Relaxed structures: P2/c LuTaO4(11-1) on Immm Rb2PtS2(011)

2 cells of LuTaO4(11-1) on 4 of Rb2PtS2(011), with [011] along [100]; the film is strained by +3.8% and −4.9% in the plane and +0.4% along its normal. The learned potential PET-MAD placed the film on the substrate, for up to three pairs of terminations. DFT then relaxed up to 6 Å on each side of the interface, with the rest of the substrate held and the rest of the film rigid, and the same atoms of each slab alone.

The interface (24 Lu, 96 O, 16 Pt, 32 Rb, 32 S and 24 Ta atoms), relaxed in r2SCAN+rVV10:
224
Lattice="-7.283 0 0 0 -12.191 0 0 0 56" pbc="T T F"
Rb -3.644 -10.524 7.607
Rb -0.003 -10.524 7.607
Rb -5.465 -4.429 7.607
Rb -1.823 -4.429 7.607
S -5.467 -7.806 8.112
S -1.826 -7.806 8.112
S -3.646 -1.711 8.112
S -0.005 -1.711 8.112
Pt -3.648 -6.911 9.344
Pt -0.006 -6.911 9.344
Pt -5.468 -0.816 9.344
Pt -1.827 -0.816 9.344
S -3.647 -12.067 10.552
S -0.006 -12.067 10.552
S -5.468 -5.971 10.552
S -1.827 -5.971 10.552
Rb -5.466 -9.305 11.17
Rb -1.824 -9.305 11.17
Rb -3.645 -3.21 11.17
Rb -0.004 -3.21 11.17
Rb -3.642 -6.228 13.373
Rb 0 -6.228 13.373
Rb -5.462 -0.133 13.373
Rb -1.821 -0.133 13.373
S -3.642 -9.562 13.944
S 0 -9.562 13.944
S -5.462 -3.466 13.944
S -1.821 -3.466 13.944
Pt -5.462 -8.652 15.171
Pt -1.821 -8.652 15.171
Pt -3.642 -2.557 15.171
Pt 0 -2.557 15.171
S -3.642 -7.743 16.397
S 0 -7.743 16.397
S -5.462 -1.647 16.397
S -1.821 -1.647 16.397
Rb -3.642 -11.077 16.969
Rb 0 -11.077 16.969
Rb -5.462 -4.981 16.969
Rb -1.821 -4.981 16.969
Rb -5.462 -7.997 19.206
Rb -1.821 -7.997 19.206
Rb -3.642 -1.902 19.206
Rb 0 -1.902 19.206
S -5.462 -11.331 19.777
S -1.821 -11.331 19.777
S -3.642 -5.236 19.777
S 0 -5.236 19.777
Pt -3.642 -10.422 21.004
Pt 0 -10.422 21.004
Pt -5.462 -4.326 21.004
Pt -1.821 -4.326 21.004
S -5.462 -9.512 22.23
S -1.821 -9.512 22.23
S -3.642 -3.417 22.23
S 0 -3.417 22.23
Rb -3.642 -6.751 22.802
Rb 0 -6.751 22.802
Rb -5.462 -0.655 22.802
Rb -1.821 -0.655 22.802
Rb -3.676 -9.78 25.055
Rb -0.035 -9.772 25.061
Rb -5.427 -3.674 25.06
Rb -1.786 -3.686 25.056
S -1.974 -6.952 25.625
S -5.626 -6.926 25.607
S -3.489 -0.853 25.621
S -7.123 -0.836 25.607
Pt -3.803 -6.121 26.91
Pt -0.163 -6.125 26.926
Pt -5.3 -0.029 26.921
Pt -1.661 -0.025 26.908
S -7.1 -11.401 28.229
S -3.445 -11.418 28.2
S -5.645 -5.301 28.227
S -2.022 -5.333 28.212
Rb -5.389 -8.65 28.4
Rb -0.072 -2.556 28.402
Rb -1.769 -8.682 28.471
Rb -3.688 -2.58 28.465
O -0.714 -6.999 30.579
O -4.718 -0.915 30.576
O -3.421 -9.513 30.664
O -2.04 -3.412 30.653
O -6.167 -9.32 31.018
O -4.471 -6.815 31.028
O -6.58 -3.231 31.028
O -1 -0.716 31.029
Lu -2.862 -11.622 31.336
Lu -2.602 -5.525 31.312
Lu -6.574 -11.553 31.483
Lu -6.18 -5.462 31.487
O -1.109 -10.263 31.561
O -4.351 -4.172 31.556
Ta -4.554 -8.571 31.731
Ta -0.913 -2.474 31.731
Ta -0.704 -8.371 31.847
Ta -4.755 -2.281 31.847
O -2.372 -7.614 32.44
O -4.638 -10.847 32.543
O -0.852 -4.75 32.543
O -3.084 -1.537 32.456
O -6.527 -7.439 32.636
O -6.215 -1.33 32.616
O -4.442 -8.567 33.692
O -1.004 -2.467 33.693
O -2.441 -11.519 33.763
O -6.932 -11.428 33.773
O -3.044 -5.441 33.786
O -5.839 -5.31 33.756
O -0.859 -8.92 34.12
O -4.63 -2.822 34.116
Ta -4.511 -10.595 34.476
Ta -0.949 -4.497 34.477
Lu -2.658 -7.585 34.627
Lu -2.824 -1.505 34.639
Lu -6.307 -7.621 34.74
Lu -6.468 -1.51 34.72
Ta -1.048 -10.727 34.771
Ta -4.438 -4.63 34.768
O -0.824 -6.302 34.94
O -4.633 -0.208 34.935
O -3.028 -9.802 35.498
O -5.882 -9.721 35.506
O -2.437 -3.679 35.471
O -6.862 -3.642 35.524
O -4.525 -6.688 35.635
O -1.005 -0.595 35.637
O -0.892 -10.622 36.761
O -2.366 -7.484 36.85
O -4.534 -4.527 36.761
O -6.008 -1.389 36.85
O -6.802 -7.55 36.91
O -3.16 -1.454 36.91
O -4.606 -11.04 37.491
O -0.965 -4.944 37.491
Ta -4.547 -6.553 37.612
Ta -0.905 -0.457 37.612
Lu -6.343 -9.684 37.737
Lu -2.702 -3.588 37.737
Lu -2.787 -9.718 37.761
Lu -6.429 -3.622 37.761
Ta -0.946 -6.758 37.891
Ta -4.587 -0.662 37.891
O -4.524 -8.366 38.011
O -0.883 -2.27 38.011
O -6.765 -11.92 38.646
O -2.33 -11.852 38.593
O -5.971 -5.757 38.593
O -3.123 -5.825 38.646
O -0.958 -8.783 38.743
O -4.6 -2.687 38.743
O -0.856 -6.638 39.868
O -4.497 -0.542 39.868
O -3.124 -9.66 40.018
O -5.971 -9.595 39.957
O -6.765 -3.565 40.018
O -2.33 -3.499 39.957
O -4.57 -7.055 40.599
O -0.928 -0.959 40.599
Ta -0.869 -8.664 40.719
Ta -4.51 -2.568 40.719
Lu -2.665 -11.794 40.844
Lu -6.307 -5.699 40.844
Lu -6.392 -11.828 40.868
Lu -2.751 -5.733 40.868
Ta -4.551 -8.868 40.998
Ta -0.909 -2.772 40.998
O -0.847 -10.476 41.118
O -4.488 -4.381 41.118
O -2.293 -7.867 41.7
O -5.935 -1.772 41.7
O -4.563 -10.893 41.85
O -6.728 -7.935 41.753
O -0.922 -4.798 41.85
O -3.087 -1.84 41.753
O -4.461 -8.748 42.975
O -0.82 -2.653 42.975
O -2.293 -11.706 43.064
O -5.935 -5.61 43.064
O -6.748 -11.728 43.174
O -3.107 -5.632 43.174
O -0.853 -9.144 43.701
O -4.495 -3.048 43.701
Ta -4.478 -10.784 43.83
Ta -0.837 -4.689 43.83
Lu -2.663 -7.798 43.935
Lu -6.304 -1.702 43.935
Lu -6.351 -7.819 44.002
Lu -2.709 -1.723 44.002
Ta -0.912 -10.95 44.155
Ta -4.554 -4.854 44.155
O -0.86 -6.493 44.282
O -4.502 -0.398 44.282
O -3.038 -10.089 44.845
O -6.679 -3.994 44.845
O -5.823 -9.961 44.88
O -2.182 -3.865 44.88
O -4.553 -6.863 45.043
O -0.911 -0.768 45.043
O -0.807 -10.703 46.114
O -2.304 -7.906 46.08
O -4.449 -4.608 46.114
O -5.946 -1.81 46.08
O -6.739 -7.795 46.231
O -3.098 -1.7 46.231
O -4.427 -11.255 47.019
O -0.786 -5.16 47.019
Lu -6.202 -9.953 47.054
Lu -2.688 -9.964 47.12
Ta -0.987 -7.115 47.127
Ta -4.497 -6.786 47.058
Lu -6.329 -3.868 47.12
Lu -2.56 -3.857 47.054
Ta -4.628 -1.02 47.127
Ta -0.856 -0.691 47.058
O -4.493 -8.607 47.608
O -0.852 -2.511 47.608
O -6.58 -12.168 47.815
O -2.938 -6.073 47.815
O -2.147 -11.992 47.995
O -5.789 -5.897 47.995
O -0.998 -8.57 48.29
O -4.639 -2.474 48.29

The strained slab of P2/c LuTaO4(11-1) alone (24 Lu, 96 O and 24 Ta atoms), relaxed in r2SCAN+rVV10:
144
Lattice="-7.283 0 0 0 -12.191 0 0 0 32" pbc="T T F"
O -0.937 -6.791 7.091
O -4.483 -0.671 7.104
O -5.739 -9.553 7.334
O -7.019 -3.459 7.333
O -2.935 -9.272 7.58
O -2.538 -3.177 7.572
O -4.623 -6.754 7.747
O -0.852 -0.662 7.747
Lu -6.303 -11.566 8.214
Ta -1.09 -8.248 8.23
Lu -6.457 -5.473 8.21
Ta -4.369 -2.147 8.229
Lu -2.534 -11.463 8.328
O -0.749 -10.21 8.316
Ta -4.55 -8.582 8.297
Lu -2.952 -5.36 8.335
O -4.727 -4.107 8.317
Ta -0.924 -2.49 8.297
O -6.816 -7.619 9.133
O -5.926 -1.51 9.12
O -4.453 -10.766 9.232
O -2.409 -7.387 9.242
O -1.033 -4.671 9.228
O -3.049 -1.31 9.259
O -4.618 -8.493 10.291
O -0.831 -2.402 10.29
O -6.686 -11.502 10.441
O -6.088 -5.39 10.432
O -2.207 -11.406 10.49
O -3.286 -5.325 10.499
O -0.991 -8.881 11.021
O -4.501 -2.786 11.027
Ta -4.568 -10.525 11.176
Ta -0.891 -4.432 11.172
Lu -6.475 -7.576 11.312
Lu -6.295 -1.47 11.304
Lu -2.795 -7.555 11.376
Lu -2.696 -1.47 11.393
Ta -0.781 -10.68 11.482
Ta -4.707 -4.584 11.486
O -0.982 -6.238 11.617
O -4.484 -0.141 11.622
O -6.062 -9.749 12.151
O -3.239 -9.676 12.223
O -6.689 -3.677 12.181
O -2.222 -3.563 12.202
O -4.651 -6.669 12.328
O -0.879 -0.571 12.327
O -0.893 -10.592 13.453
O -2.366 -7.454 13.541
O -4.534 -4.496 13.453
O -6.008 -1.358 13.541
O -6.802 -7.519 13.602
O -3.16 -1.423 13.602
O -4.606 -11.009 14.183
O -0.965 -4.914 14.183
Ta -4.547 -6.522 14.303
Ta -0.906 -0.427 14.303
Lu -6.343 -9.653 14.428
Lu -2.702 -3.558 14.428
Lu -2.788 -9.687 14.452
Lu -6.429 -3.591 14.452
Ta -0.946 -6.727 14.582
Ta -4.588 -0.631 14.582
O -4.525 -8.335 14.703
O -0.883 -2.24 14.703
O -6.765 -11.889 15.338
O -2.33 -11.822 15.284
O -3.123 -5.794 15.338
O -5.971 -5.726 15.284
O -0.958 -8.752 15.434
O -4.6 -2.657 15.434
O -5.971 -9.564 16.648
O -0.856 -6.607 16.56
O -2.33 -3.469 16.648
O -4.498 -0.511 16.56
O -3.124 -9.63 16.709
O -6.765 -3.534 16.709
O -4.57 -7.024 17.29
O -0.928 -0.929 17.29
Ta -0.869 -8.633 17.41
Ta -4.511 -2.537 17.41
Lu -2.665 -11.764 17.535
Lu -6.307 -5.668 17.535
Lu -6.393 -11.798 17.56
Lu -2.751 -5.702 17.56
Ta -4.551 -8.837 17.689
Ta -0.909 -2.742 17.689
O -0.847 -10.446 17.81
O -4.488 -4.35 17.81
O -6.728 -7.905 18.445
O -2.293 -7.837 18.391
O -3.087 -1.809 18.445
O -5.935 -1.741 18.391
O -4.563 -10.863 18.541
O -0.922 -4.767 18.541
O -4.461 -8.717 19.667
O -0.82 -2.622 19.667
O -2.293 -11.675 19.756
O -5.935 -5.58 19.756
O -6.748 -11.697 19.865
O -3.107 -5.602 19.865
O -0.854 -9.113 20.392
O -4.495 -3.018 20.392
Ta -4.478 -10.754 20.521
Ta -0.837 -4.658 20.521
Lu -2.663 -7.767 20.626
Lu -6.304 -1.672 20.626
Lu -6.351 -7.788 20.693
Lu -2.709 -1.693 20.693
Ta -0.913 -10.919 20.846
Ta -4.554 -4.823 20.846
O -0.86 -6.463 20.973
O -4.502 -0.367 20.973
O -3.038 -10.059 21.537
O -6.679 -3.963 21.537
O -5.823 -9.93 21.571
O -2.182 -3.835 21.571
O -4.553 -6.833 21.734
O -0.911 -0.737 21.734
O -0.808 -10.673 22.805
O -2.304 -7.875 22.771
O -4.449 -4.577 22.805
O -5.946 -1.78 22.771
O -6.739 -7.765 22.922
O -3.098 -1.669 22.922
O -4.427 -11.225 23.71
Lu -6.202 -9.922 23.746
Ta -4.497 -6.756 23.749
O -0.786 -5.129 23.71
Lu -2.561 -3.826 23.746
Ta -0.856 -0.66 23.749
Lu -2.688 -9.933 23.812
Ta -0.987 -7.085 23.819
Lu -6.329 -3.838 23.812
Ta -4.629 -0.989 23.819
O -4.493 -8.576 24.299
O -0.852 -2.481 24.299
O -6.58 -12.138 24.506
O -2.938 -6.042 24.506
O -2.147 -11.961 24.687
O -5.789 -5.866 24.687
O -0.998 -8.539 24.981
O -4.639 -2.444 24.981
